Relaxed surfaces of Ag2GeO3 (P212121)

Miller indices refer to the conventional cell with roughly a = 4.7 Å, b = 7.0 Å, c = 10.5 Å. A slab's termination, or an adsorbate's site, needn't be the most stable one. Unless it was free, the lattice is the bulk crystal's, which may come from another functional.

A (131) slab (48 Ag, 24 Ge and 72 O atoms), relaxed in r2SCAN with the first 62 atoms held:
144
Lattice="11.5481 0 0 -5.6281 14.5637 0 0 0 28.3151" pbc="T T F"
O -0.002 7.888 11.475
O 7.115 4.822 11.738
O 2.088 5.94 11.655
O 2.757 8.703 11.696
Ag 4.695 5.428 11.916
O 6.124 2.129 12.083
Ag -3.399 9.973 12.074
Ag 3.995 2.627 12.24
O 1.91 3.122 12.156
Ag -3.104 13.581 12.191
Ag 8.232 6.554 12.33
O 3.041 14.481 12.343
O 8.883 2.755 12.649
Ge 7.207 3.371 12.668
O 5.094 11.843 12.943
Ag 0.433 14.538 12.915
Ge -0.203 11.277 13.01
O -0.412 1.122 13.227
Ge -0.514 8.134 13.172
O -2.256 8.284 13.161
O 3.641 0.451 13.329
Ag -1.145 4.862 13.261
Ge 9.394 1.193 13.359
Ag 3.009 12.039 13.405
O -1.879 11.626 13.518
O 0.211 9.678 13.699
O 0.881 12.44 13.739
O 5.239 8.56 13.782
Ag 2.819 9.166 13.959
O 4.247 5.867 14.126
Ag -5.275 13.711 14.118
Ag 0.648 2.755 14.234
O 0.034 6.86 14.199
Ag 2.119 6.365 14.283
O 6.793 3.655 14.386
Ag 6.356 10.292 14.373
O 7.007 6.493 14.692
Ge 5.331 7.109 14.712
O 8.846 1.017 14.986
Ag 4.186 3.712 14.958
Ge 3.549 0.451 15.053
Ge -2.39 11.872 15.215
O -4.133 12.021 15.204
O 9.261 4.86 15.27
Ag -3.021 8.6 15.304
Ag 6.761 1.213 15.448
O 1.765 4.188 15.373
Ge 7.518 4.931 15.402
O 1.874 0.8 15.561
O -1.665 13.416 15.742
O 4.633 1.614 15.782
O 3.363 12.297 15.825
Ag 0.943 12.904 16.002
Ag 10.025 2.885 16.161
O 2.371 9.605 16.169
O -1.842 10.597 16.242
Ag -1.228 6.493 16.277
Ag 0.243 10.103 16.327
O 4.917 7.392 16.429
Ag 4.48 14.029 16.416
O 5.131 10.23 16.736
Ge 3.455 10.846 16.755
O 5.486 11.85 7.56
O 3.415 2.12 7.683
O 4.848 9.065 7.815
O 7.173 6.921 8.322
Ag 3.517 12.386 8.28
Ag -5.019 13.491 8.34
Ag 3.074 8.449 8.515
Ge 5.686 10.387 8.502
O -1.596 13.728 8.622
O 7.399 9.939 8.675
Ge 3.253 0.704 8.804
Ge 3.757 3.268 9.027
Ag 4.978 6.593 8.994
O 5.074 4.342 9.188
Ag -2.801 11.865 9.171
O 1.593 0.51 9.269
O 1.436 7.532 9.254
Ge 7.742 8.248 9.282
O -2.061 8.205 9.371
O 2.211 4.018 9.462
Ag 7.512 5.177 9.588
Ag 0.228 13.382 9.632
O 8.81 1.162 9.727
Ag 6.558 1.621 9.835
O 4.149 1.74 10.023
O 2.308 12.979 10.029
Ag -1.337 6.269 10.063
Ag -1.109 9.829 10.248
O 5.047 10.764 10.19
Ag 10.059 2.837 10.26
O 5.043 13.597 10.603
Ge 3.389 14.251 10.615
O -0.29 4.505 10.92
O 7.033 8.21 10.912
Ag 2.365 10.784 10.874
Ge 1.471 4.367 11.025
Ge 1.663 7.534 10.951
Ag 0.787 1.124 11.233
O -4.164 12.032 11.218
Ag 4.92 8.31 11.294
O -0.095 11.362 11.277
Ge 5.638 12.035 11.297
O 6.842 4.645 16.968
Ag 2.141 7.348 17
Ge 1.7 4.209 17.116
Ge 1.355 1.114 17.241
O -0.371 1.161 17.159
O 7.418 8.644 17.291
Ag 6.479 12.129 17.259
Ag 4.838 4.955 17.417
O -0.074 7.871 17.446
Ge 5.702 8.634 17.428
O 0.019 4.467 17.552
O 2.203 2.574 17.75
O 2.831 5.33 17.807
Ag 4.564 2.174 18.127
O 0.34 13.277 18.136
Ag -2.126 9.9 18.246
Ag 8.337 6.81 18.258
Ag -1.703 13.813 18.293
O -3.735 14.393 18.322
O 3.062 11.318 18.474
Ag 7.799 3.158 18.649
O 3.138 14.289 18.578
O 9.11 4.862 18.801
O 6.464 1.434 19.147
O 5.12 8.524 19.066
Ag 0.459 10.96 19.055
Ge 1.344 14.366 19.086
Ge -0.75 4.65 19.212
Ge -0.259 7.808 19.227
Ag 10.026 1.574 19.332
Ag 3.007 8.561 19.431
Ge 3.321 12.733 19.52
Ag -5.249 13.606 19.505
O -1.838 8.417 19.678
O -0.031 6.149 19.824
O 0.994 8.909 19.821
Ag 5.365 10.488 19.893
O -0.449 3.212 20.1
O 4.775 12.525 20.443
O 1.821 13.154 20.384

A (130) slab (40 Ag, 20 Ge and 60 O atoms), relaxed in r2SCAN with the first 58 atoms held:
120
Lattice="10.5686 0 0 0 15.6133 0 0 0 27.5414" pbc="T T F"
O 7.511 7.124 11.429
Ag 8.169 3.371 11.523
O 9.939 12.411 11.61
O 3.058 4.377 11.717
O 5.914 4.788 11.702
O 0.629 14.981 11.674
O 8.342 15.392 11.66
O 4.655 7.359 11.766
Ag 2.885 0.785 11.853
O 2.226 12.646 11.948
Ge 9.886 0.546 11.952
O 0.433 9.211 12.012
Ag 6.601 1.011 12.163
O 4.851 2.223 12.422
Ge 0.682 13.34 12.387
Ag 7.684 13.404 12.637
Ag 3.968 13.787 12.632
Ag 9.252 10.145 12.827
Ag 2.4 10.528 12.822
O 10.136 6.096 13.037
Ge 5.967 10.592 13.072
Ag 1.316 7.308 13.296
O 5.717 14.721 13.447
Ge 4.602 7.773 13.507
O 7.511 11.287 13.511
Ag 8.169 7.534 13.606
O 9.939 0.96 13.693
O 8.342 3.942 13.742
O 0.629 3.531 13.757
O 3.058 8.54 13.799
O 5.914 8.951 13.785
O 4.655 11.521 13.849
Ag 2.885 4.948 13.936
O 2.226 1.195 14.03
Ge 9.886 4.709 14.035
O 0.433 13.374 14.094
Ag 6.601 5.173 14.246
Ge 0.682 1.889 14.469
O 4.851 6.386 14.504
Ag 7.684 1.954 14.72
Ag 3.968 2.337 14.714
Ag 9.252 14.308 14.91
Ag 2.4 14.691 14.904
O 10.136 10.258 15.12
Ge 5.967 14.755 15.155
Ag 1.316 11.471 15.378
O 5.717 3.271 15.53
Ge 4.602 11.936 15.589
O 7.511 15.449 15.593
Ag 8.169 11.697 15.688
O 9.939 5.123 15.775
O 0.629 7.693 15.839
O 8.342 8.104 15.824
O 4.655 0.071 15.931
O 3.058 12.703 15.882
O 5.914 13.114 15.867
Ag 2.885 9.111 16.018
O 2.226 5.358 16.113
O 4.531 0.628 7.85
O 6.972 2.392 8.185
Ag 6.647 4.514 8.673
Ge 5.545 1.663 8.873
O 4.706 13.237 8.908
O 9.9 13.397 8.909
Ge 4.445 14.926 9.114
Ag 8.671 1.961 9.329
O 5.701 6.287 9.272
Ag 1.197 14.346 9.26
O 10.066 8.145 9.489
Ag 8.039 14.565 9.463
O 0.64 10.861 9.606
Ag 6.458 12.237 9.606
O 4.634 2.939 9.705
Ag 2.856 12.04 9.709
O 8.271 11.153 9.756
O 5.905 0.177 9.892
Ge 9.808 11.938 9.867
O 2.318 8.543 9.973
O 2.984 15.224 9.992
Ge 0.689 9.152 10.252
Ag 7.956 9.105 10.509
Ag 3.969 9.607 10.635
Ag 2.465 6.46 10.8
O 10.172 1.898 10.858
Ge 5.997 6.451 10.943
Ag 9.98 6.604 10.945
Ag 1.327 3.178 11.245
Ge 4.615 3.588 11.384
O 5.634 10.632 11.378
O 0.35 1.849 16.164
Ge 9.899 8.894 16.157
Ag 6.611 9.304 16.297
Ag 4.696 5.877 16.597
Ge 0.713 6.031 16.598
Ag 7.749 6.022 16.742
O 4.887 10.583 16.683
Ag 9.254 2.874 16.906
Ag 2.671 3.377 17.032
Ge 5.974 3.33 17.289
O 8.269 12.871 17.549
O 7.603 3.939 17.568
O 0.62 12.305 17.65
Ge 4.523 0.544 17.675
Ag 8.14 0.442 17.833
O 2.987 1.329 17.785
O 9.919 9.543 17.836
Ag 1.174 0.245 17.935
O 5.924 1.621 17.935
O 4.782 4.337 18.053
Ag 2.755 13.53 18.078
Ag 3.387 10.521 18.212
O 0.417 6.195 18.269
Ag 6.482 13.749 18.282
Ge 9.729 13.169 18.428
O 4.615 14.698 18.632
O 9.99 14.858 18.634
Ge 0.261 10.819 18.668
Ag 1.363 7.968 18.868
O 1.688 10.089 19.356
O 9.815 11.854 19.691

A (102) slab (24 Ag, 12 Ge and 36 O atoms), relaxed in r2SCAN with the first 30 atoms held:
72
Lattice="6.9853 0 0 0 14.0838 0 0 0 25.3652" pbc="T T F"
O 5.785 13.069 10.556
O 2.902 12.687 10.693
Ag 2.767 1.098 10.837
Ag 6.259 1.569 11.035
O 6.395 4.063 11.18
O 2.293 3.681 11.316
O 4.693 10.587 11.471
Ge 4.414 12.35 11.454
O 5.982 8.089 11.89
O 0.591 10.499 11.867
Ag 2.59 9.092 12.129
Ag 0.902 12.605 12.122
O 1.003 0.705 12.278
Ge 6.064 9.787 12.298
Ag 4.219 6.709 12.461
Ag 0.726 6.965 12.904
Ge 2.571 3.886 13.067
O 4.496 12.968 13.087
Ag 4.395 1.068 13.243
Ag 6.083 4.582 13.236
O 4.083 3.174 13.498
O 2.49 5.585 13.475
Ge 0.921 1.324 13.912
O 1.2 3.087 13.895
O 5.785 9.993 14.049
O 2.902 9.611 14.186
Ag 2.767 12.105 14.33
Ag 6.259 12.576 14.528
O 6.395 0.986 14.672
O 2.293 0.604 14.809
O 3.322 2.064 6.951
Ag 2.903 4.214 7.444
O 2.596 6.327 7.615
O 4.563 13.589 7.979
Ge 4.116 1.195 8.134
O 0.447 13.374 8.246
Ag 0.827 1.333 8.617
O 5.765 10.987 8.562
Ag 2.23 12.059 8.695
O 1.017 3.379 8.839
Ge 5.934 12.708 8.8
Ag 3.994 9.818 9.097
Ge 2.566 6.846 9.239
Ag 0.505 9.79 9.256
O 4.534 1.932 9.628
O 2.279 8.584 9.653
Ag 6.116 7.108 9.758
Ag 4.44 4.246 9.855
O 1.157 6.036 10.103
O 4.022 6.435 10.134
Ge 0.914 4.265 10.321
Ge 4.407 9.409 15.044
O 0.529 7.239 15.231
O 4.65 7.638 15.262
Ag 0.947 9.428 15.51
Ag 2.623 6.566 15.607
O 5.772 5.089 15.712
O 1.042 11.742 15.737
Ag 3.997 3.883 16.109
Ge 6.058 6.828 16.126
Ag 0.502 3.856 16.268
O 4.51 10.295 16.526
Ge 2.441 0.966 16.565
Ag 5.723 1.614 16.671
Ag 4.319 12.341 16.748
O 2.273 2.686 16.803
O 3.94 0.3 17.119
Ge 0.624 12.479 17.232
O 1.071 0.085 17.386
O 6.089 7.347 17.75
Ag 6.396 9.46 17.921
O 6.815 11.61 18.414

A (112) slab (32 Ag, 16 Ge and 48 O atoms), relaxed in r2SCAN with the first 39 atoms held:
96
Lattice="8.394 0 0 -3.2321 13.1037 0 0 0 28.145" pbc="T T F"
O 4.569 2.265 11.568
Ag 4.005 6.654 11.573
Ag -2.022 8.282 12.004
Ag 0.632 9.523 12.144
O 5.403 11.919 12.167
Ge 3.624 11.846 12.356
O 3.203 10.117 12.496
Ag 1.382 1.142 12.807
Ge 4.048 3.135 12.992
O 2.349 3.441 12.997
Ge 6.711 4.84 12.975
O 4.933 4.681 13.102
Ag 0.975 6.826 13.17
O -1.298 6.514 13.303
O 3.186 7.439 13.448
Ge 3.707 9.059 13.849
Ag 7.123 1.649 13.948
O 3.239 12.662 13.854
O -0.865 3.752 14.037
O 5.406 9.155 14.14
O 0.225 10.241 14.123
Ag 0.967 12.629 14.192
O 4.552 2.163 14.408
Ag -2.064 11.054 14.508
Ag 1.424 4.364 14.697
O -1.244 13.079 14.692
Ag 3.791 5.993 15.128
Ag 6.445 7.233 15.268
O 2.822 9.629 15.291
Ge 1.043 9.556 15.48
O 0.622 7.827 15.62
Ag 3.963 11.955 15.931
Ge 1.467 0.845 16.116
O -0.232 1.151 16.121
Ge 4.13 2.55 16.099
O 2.352 2.391 16.226
Ag 6.788 4.537 16.294
O 4.516 4.224 16.427
O 0.605 5.149 16.572
O 0.19 11.666 7.846
O 0.364 2.049 7.958
O 5.548 0.599 8.143
Ag 0.988 4.085 8.204
O 1.536 6.079 8.338
Ge 3.964 0.056 8.383
Ag 6.248 2.563 8.361
O 7.056 4.466 8.47
O 2.859 1.268 8.98
Ag 0.966 10.126 9.005
Ag 3.45 11.738 8.978
Ge 1.049 1.115 9.216
O -2.611 12.491 9.351
Ag 3.817 3.735 9.61
Ge 6.635 5.424 9.843
Ge 1.04 6.815 9.815
O 4.929 5.719 9.919
O -0.753 6.884 10.004
Ag 3.684 9.113 10.102
O 1.563 8.491 10.169
O 5.724 9.752 10.325
Ge -2.122 11.359 10.686
O 0.698 1.824 10.791
Ag 1.274 3.886 10.953
O -0.428 11.465 11.036
O 2.807 12.542 11.01
Ag 6.786 1.812 11.098
O 1.718 5.926 11.188
O 7.132 4.435 11.299
Ag 3.764 0.235 11.419
Ge 1.101 6.779 16.996
O 0.676 10.399 16.971
Ag 1.302 12.427 17.101
O 4.918 1.446 17.225
O 2.813 6.826 17.233
O 6.213 8.08 17.24
Ag -1.625 10.36 17.203
Ag 3.87 8.708 17.546
O -1.366 13.043 17.614
O 4.499 10.811 17.7
Ag 7.064 2.043 17.847
Ag 0.942 3.663 18.122
Ag 4.461 5.828 18.258
O 0.35 7.437 18.455
Ge -1.481 7.357 18.704
O 6.517 5.669 18.803
Ag 3.723 1.904 19.063
Ag 1.472 9.335 19.052
Ge 1.189 0.44 19.217
O 7.844 0.077 19.289
Ge 4.276 11.372 19.36
O 1.552 2.119 19.498
O 2.627 11.095 19.87
Ag 0.801 12.066 19.997
O -1.735 8.37 20.091
Ag -1.777 10.399 20.125
O -1.227 12.471 20.343

A (120) slab (48 Ag, 24 Ge and 72 O atoms), relaxed in r2SCAN:
144
Lattice="10.5686 0 0 0 11.6384 0 0 0 31.5571" pbc="T T F"
O 4.998 11.591 7.543
O 9.921 3.27 7.923
O 2.222 3.481 8.211
O 4.582 8.456 8.235
O 9.89 8.543 8.287
O 0.598 5.905 8.368
Ge 4.497 10.15 8.55
Ag 2.749 7.094 8.643
Ag 1.139 9.569 8.639
Ag 2.385 1.27 8.697
Ge 0.656 4.108 8.707
O 8.222 6.191 8.71
Ag 6.367 7.288 8.746
Ge 5.924 0.69 8.908
O 7.422 1.491 8.947
Ag 7.844 3.885 8.94
Ge 9.778 6.913 8.906
Ag 9.93 1.433 9.013
Ag 3.882 4.384 9.054
Ag 8.006 9.547 9.061
O 2.912 10.659 9.149
O 4.68 1.685 9.743
O 5.899 10.633 9.654
O 5.636 5.161 9.862
O 0.558 3.92 10.47
O 10.009 7.001 10.707
O 10.064 0.469 10.965
O 2.308 7.265 10.981
O 0.664 9.537 11.231
Ag 1.291 1.699 11.313
Ag 9.289 4.541 11.34
Ag 8.104 1.885 11.4
O 8.336 9.837 11.41
Ge 4.626 1.975 11.51
Ag 2.38 4.944 11.473
Ge 5.956 4.855 11.537
Ag 2.913 10.853 11.482
Ge 0.755 7.78 11.593
Ag 7.716 7.67 11.744
Ge 9.876 10.563 11.727
O 3.121 2.727 11.945
O 5.978 3.09 11.878
Ag 4.001 8.134 11.876
Ag 6.634 11.012 12.017
O 7.48 5.457 12.13
O 4.863 0.485 12.351
O 4.652 5.57 12.534
O 5.733 8.852 12.788
O 0.553 7.508 13.291
O 9.992 10.728 13.496
O 10.162 4.252 13.659
O 2.292 10.881 13.739
O 0.701 1.605 13.909
O 8.41 1.957 13.865
Ag 1.364 5.333 14.151
Ag 9.307 8.192 14.199
Ag 2.935 2.88 14.262
Ge 4.651 5.675 14.328
Ag 2.429 8.608 14.337
Ge 0.783 11.505 14.346
Ge 9.914 2.687 14.352
Ag 8.207 5.498 14.417
Ag 6.664 3.023 14.54
Ge 6.001 8.541 14.473
Ag 4.051 0.172 14.608
Ag 7.797 11.423 14.581
O 3.137 6.395 14.806
O 5.979 6.776 14.795
O 4.918 4.122 15.04
O 7.538 9.134 15.04
O 4.673 9.286 15.41
O 5.852 0.86 15.52
O 0.568 11.231 16.037
O 9.958 2.805 16.147
O 2.254 2.957 16.517
O 10.202 7.969 16.517
O 0.695 5.315 16.763
O 8.421 5.696 16.751
Ag 9.336 0.28 16.95
Ag 2.513 0.668 16.976
Ag 1.38 9.068 17.017
Ge 0.717 3.55 17.084
Ag 2.922 6.593 17.141
Ge 6.067 0.586 17.211
Ag 7.713 3.483 17.22
Ge 9.935 6.416 17.229
Ge 4.629 9.404 17.205
Ag 8.219 9.211 17.295
Ag 4.023 3.899 17.358
Ag 6.648 6.758 17.406
O 5.985 10.486 17.648
O 3.125 10.134 17.692
O 7.577 1.21 17.819
O 4.877 7.839 17.898
O 4.708 1.363 18.061
O 5.837 4.583 18.266
O 0.449 3.239 18.769
O 9.936 6.521 19.023
O 10.147 11.606 19.206
O 2.196 6.634 19.428
Ag 1.35 1.079 19.541
O 8.405 9.364 19.612
Ag 9.285 3.957 19.681
O 0.694 9.001 19.679
Ge 4.591 1.528 19.83
Ag 2.432 4.421 19.813
Ge 6.039 4.311 19.964
Ge 0.672 7.236 20.021
Ge 9.911 10.116 20.047
Ag 8.198 1.238 20.075
O 3.052 2.254 20.147
Ag 7.664 7.147 20.084
Ag 4.005 7.55 20.217
Ag 2.82 10.206 20.157
Ag 6.576 10.392 20.245
O 5.948 2.554 20.326
O 7.592 4.826 20.576
O 4.779 11.622 20.592
O 4.725 5.09 20.85
O 5.842 8.171 21.087
O 0.352 6.93 21.695
O 9.964 10.406 21.814
O 0.614 1.458 21.904
O 8.196 1.432 22.408
Ag 2.721 2.544 22.496
Ag 9.166 7.707 22.503
Ag 4.646 10.658 22.544
Ag 2.56 8.206 22.617
O 2.138 10.6 22.61
Ge 0.64 11.401 22.649
Ge 4.494 5.178 22.651
Ag 1.082 4.803 22.811
O 2.937 5.9 22.847
Ge 5.94 7.983 22.85
Ag 6.423 2.522 22.918
Ag 8.034 4.997 22.915
Ag 7.669 10.821 22.86
Ge 9.782 1.942 23.007
O 5.883 6.186 23.189
O 4.605 3.548 23.27
O 9.866 3.635 23.322
O 7.507 8.61 23.346
O 4.637 8.821 23.634
O 10.282 0.5 24.014

A (111) slab (24 Ag, 12 Ge and 36 O atoms), relaxed in r2SCAN with the first 26 atoms held:
72
Lattice="8.394 0 0 2.581 11.256 0 0 0 25.5005" pbc="T T F"
O 7.133 7.258 10.837
O 9.052 4.602 11.027
Ag 6.78 4.664 11.361
O 4.569 5.235 11.716
Ge 1.126 1.139 12.022
O 6.038 2.351 11.958
Ag 9.369 10.062 11.99
Ag 3.749 3.239 12.101
O 3.186 10.727 12.087
O 7.096 9.798 12.204
O 2.825 1.312 12.275
Ge 6.711 8.099 12.354
O 4.933 7.982 12.52
Ge 4.048 6.466 12.844
O 2.349 6.761 12.763
O 8.635 2.086 13.249
Ag 1.382 4.499 13.219
Ge 6.856 2.069 13.451
O 7.529 7.349 13.676
Ag 6.445 11.035 13.893
O 6.435 0.447 14.066
Ag 9.818 8.12 14.14
Ag 3.791 9.804 14.102
Ag 7.123 5.303 14.174
O 4.552 5.925 14.474
O 6.471 3.269 14.664
O 9.886 7.959 7.606
Ag 9.351 5.999 7.977
O 8.769 3.929 8.249
O 7.019 6.368 8.157
Ag 0.906 0.056 8.512
O 2.998 0.746 8.537
Ag 6.179 4.513 8.487
O 5.395 2.57 8.617
O 9.793 10.827 8.631
Ge 9.358 9.135 8.762
Ge 3.77 2.214 8.852
O 7.544 9.159 8.86
Ge 6.578 7.701 9.159
O 4.869 7.987 9.18
Ag 3.738 6.031 9.385
O 2.852 3.528 9.552
Ge 1.029 3.461 9.755
Ag 6.515 0.991 10.197
Ag 6.417 10.853 10.33
O 0.642 1.848 10.419
O 10.009 8.637 10.351
Ag 3.947 9.363 10.521
Ag 9.635 6.619 10.659
Ag 4.217 3.236 14.871
O 1.967 3.772 15.201
O 3.618 1.081 15.599
Ag 1.287 1.722 15.62
O 8.847 9.403 15.629
Ge 9.442 11.036 15.678
O 4.358 8.447 15.847
Ag 6.567 8.953 15.802
O 2.759 11.13 15.908
Ge 4.041 6.767 15.971
O 2.319 6.369 16.306
Ge 1.952 4.617 16.749
Ag 8.732 7.479 16.802
O 6.132 0.809 16.918
Ag 7.367 2.769 16.908
Ge 4.314 0.774 17.205
Ag 6.878 5.525 17.191
Ag 4.37 10.521 17.238
O 4.874 5.978 17.303
O 8.715 4.646 17.41
Ag 4.278 3.986 17.732
O 6.45 10.447 17.758
O 4.042 2.076 18.317

A (103) slab (32 Ag, 16 Ge and 48 O atoms), relaxed in r2SCAN with the first 36 atoms held:
96
Lattice="6.9853 0 0 0 17.5122 0 0 0 27.2018" pbc="T T F"
O 1.2 4.057 11.232
O 2.49 6.588 11.318
Ag 0.902 13.737 11.393
O 2.293 1.441 11.632
O 6.395 1.843 11.575
O 1.003 15.846 11.982
O 4.496 13.9 12.411
O 2.902 10.391 12.818
O 5.785 10.793 12.76
Ag 4.395 16.009 12.999
O 5.982 5.646 13.074
O 4.693 8.177 13.161
Ge 2.571 1.293 13.389
Ag 4.219 4.18 13.359
Ag 2.59 6.581 13.508
O 0.591 8.013 13.532
Ge 4.414 9.909 13.496
Ag 2.767 12.806 13.457
O 4.083 0.51 13.67
Ag 6.083 1.941 13.694
Ag 6.259 13.228 13.745
Ge 0.921 16.126 13.706
Ag 0.726 4.343 13.843
Ge 6.064 7.229 13.812
O 1.2 0.345 14.041
O 2.49 2.877 14.127
Ag 0.902 10.026 14.202
O 2.293 15.242 14.441
O 6.395 15.644 14.384
O 1.003 12.135 14.791
O 4.496 10.189 15.22
O 2.902 6.68 15.627
O 5.785 7.081 15.569
Ag 4.395 12.298 15.808
O 5.982 1.935 15.883
O 4.693 4.466 15.97
O 3.461 1.212 7.051
O 5.802 13.311 7.304
O 4.313 15.854 7.458
O 0.144 15.825 7.787
Ag 2.909 3.132 7.983
Ge 5.693 14.838 8.034
Ge 4.036 17.486 8
Ag 0.614 0.147 8.568
Ag 0.119 12.338 8.647
Ag 1.766 14.826 8.709
O 2.372 5.067 8.753
O 1.031 2.032 9.174
O 4.386 0.143 9.679
O 5.512 14.657 9.855
O 2.816 13.6 10.026
Ag 4.439 2.328 10.283
Ge 2.581 5.012 10.44
O 5.998 9.115 10.395
O 4.772 11.782 10.367
Ag 2.635 10.457 10.598
Ag 4.214 7.861 10.721
O 0.606 11.558 10.655
Ge 4.406 13.523 10.675
Ag 2.678 16.664 10.741
Ag 6.15 5.376 10.801
Ge 0.921 2.331 10.867
Ag 0.768 7.907 10.948
O 4.119 4.366 10.991
Ge 6.078 10.745 11.002
Ag 6.196 16.985 11.006
O 0.626 4.156 16.211
Ag 2.704 9.05 16.196
Ge 2.585 15.29 16.2
Ag 4.261 0.616 16.254
Ge 4.414 6.192 16.334
Ag 2.657 3.147 16.401
Ag 0.722 0.661 16.481
Ag 6.171 9.37 16.461
Ge 0.913 12.512 16.527
O 4.099 14.477 16.547
Ag 6.127 15.577 16.604
Ge 6.074 3.511 16.762
O 1.279 14.253 16.835
O 2.506 16.919 16.807
Ag 0.946 6.194 16.919
O 6.309 12.434 17.176
O 2.019 11.378 17.347
O 0.894 8.38 17.523
O 4.524 6.49 18.028
O 5.865 3.456 18.449
Ag 5.259 11.209 18.493
Ag 4.107 8.376 18.634
Ag 3.612 13.696 18.555
Ag 6.401 5.391 19.218
Ge 0.543 8.549 19.201
Ge 2.2 11.197 19.167
O 3.637 10.21 19.415
O 0.821 10.181 19.744
O 2.309 12.724 19.898
O 6.953 7.311 20.151

A (124) slab (48 Ag, 24 Ge and 72 O atoms), relaxed in r2SCAN with the first 64 atoms held:
144
Lattice="11.6384 0 0 3.2533 15.3806 0 0 0 28.1088" pbc="T T F"
Ag 2.597 6.495 11.53
Ag 7.18 13.943 11.759
O 5.049 14.836 11.82
O 5.926 3.49 11.935
Ag 8.286 6.757 11.949
O 10.696 9.545 12.019
O 9.42 13.475 11.963
Ag 13.129 14.347 12.044
O 5.526 9.211 12.065
Ge 7.668 3.231 12.253
O 4.728 6.507 12.424
Ge 6.301 10.788 12.379
O 4.72 0.975 12.581
Ag 2.126 3.8 12.587
O 8.044 10.456 12.62
Ag 10.421 15.309 12.626
O 11.189 0.911 12.912
Ag 10.995 7.285 12.941
O 8.273 4.695 12.993
O 2.306 9.812 12.959
Ag 11.843 11.089 12.966
Ge 1.093 0.207 13.234
O 7.94 1.834 13.23
Ge 5.43 7.876 13.254
Ag 10.512 4.465 13.449
Ag 3.457 11.914 13.678
O 12.965 12.806 13.74
O 2.203 1.461 13.854
Ag 4.563 4.728 13.869
O 6.973 7.516 13.939
O 5.697 11.445 13.883
O 1.803 7.181 13.985
Ag 9.406 12.318 13.963
Ge 3.945 1.201 14.173
O 1.005 4.477 14.344
Ge 2.579 8.758 14.299
Ag 10.042 1.771 14.506
O 4.321 8.426 14.54
Ag 6.698 13.279 14.545
O 4.251 14.326 14.5
O 10.719 14.262 14.831
O 4.55 2.666 14.913
Ag 7.272 5.255 14.861
O 10.222 7.782 14.878
Ag 8.12 9.06 14.886
Ge 1.707 5.847 15.174
Ge 12.262 13.558 15.154
O 7.471 15.185 15.15
Ag 6.79 2.436 15.369
Ag 11.373 9.884 15.598
O 9.242 10.777 15.659
Ag 0.84 2.698 15.788
O 13.613 9.416 15.802
O 13.372 14.812 15.774
O 9.719 5.152 15.904
O 3.25 5.486 15.858
Ag 5.683 10.288 15.883
Ge 3.475 14.552 16.092
Ge 10.494 6.729 16.218
O 8.92 2.448 16.264
O 12.166 12.297 16.42
Ag 9.572 15.122 16.426
O 12.236 6.396 16.459
Ag 2.975 11.249 16.465
O 11.441 0.44 7.794
O 9.083 3.087 8.085
Ag 11.407 2.615 8.183
O 13.391 13.184 8.377
O 12.16 4.688 8.688
Ge 13.768 14.829 8.771
O 12.508 10.372 8.855
Ag 7.906 1.319 8.984
O 7.034 5.069 8.99
O 9.33 13.337 8.966
Ag 7.623 7.165 9.136
Ge 8.535 4.213 9.257
Ag 7.285 12.422 9.435
Ag 8.896 15.248 9.354
Ag 2.207 3.803 9.544
Ge 13.001 11.848 9.546
O 5.516 1.812 9.754
O 9.675 5.501 9.791
Ag 12.323 8.65 10.011
O 9.714 0.155 10.128
Ge 11.386 5.223 10.18
O 9.289 11.098 10.175
Ge 9.998 12.69 10.46
O 8.407 8.46 10.614
O 2.763 11.656 10.555
O 11.749 12.624 10.605
O 8.442 3.093 10.69
Ag 5.829 5.682 10.696
Ag 10.782 2.03 10.853
O 12.064 6.703 10.926
Ag 3.259 9.443 10.937
O 5.939 11.793 11.023
O 3.332 2.993 11.076
Ag 3.935 13.239 11.1
Ge 4.855 2.228 11.28
Ge 9.141 9.813 11.348
O 11.552 3.993 11.43
Ag 4.47 6.95 16.736
O 6.927 12.208 16.693
O 0.797 0.586 16.896
Ag 3.573 3.385 16.859
O 6.6 5.743 16.863
Ge 8.459 11.518 17.044
Ge 9.698 3.785 17.106
O 3.742 13.126 17.084
Ag 2.893 0.43 17.311
Ag 7.657 7.857 17.347
O 5.483 8.71 17.431
Ag 8.763 0.629 17.489
O 9.585 12.798 17.633
Ag 1.953 7.913 17.684
O 11.24 3.498 17.773
O 9.977 7.436 17.752
O 4.956 0.557 17.999
O 5.917 3.247 18.028
Ge 11.296 12.594 17.969
Ge 6.832 4.73 18.262
Ag 10.769 9.32 18.34
O 8.571 4.249 18.4
O 8.304 10.356 18.396
Ag 5.637 13.098 18.378
Ag 1.472 2.908 18.57
O 11.936 14.026 18.775
Ag 14.07 13.237 18.885
Ge 4.982 9.166 19.042
O 11.576 11.203 18.985
Ge 5.069 2.021 19.071
Ag 13.461 10.351 19.146
O 3.475 2.7 19.201
O 3.298 8.919 19.339
O 5.553 10.817 19.323
Ag 7.955 14.191 19.283
Ag 9.058 6.285 19.46
Ag 7.304 0.032 19.737
O 6.665 5.639 19.753
Ge 7.313 10.831 19.861
Ag 6.739 7.658 20.184
O 6.022 1.516 20.41
O 7.595 12.436 20.363
O 7.406 9.444 20.899
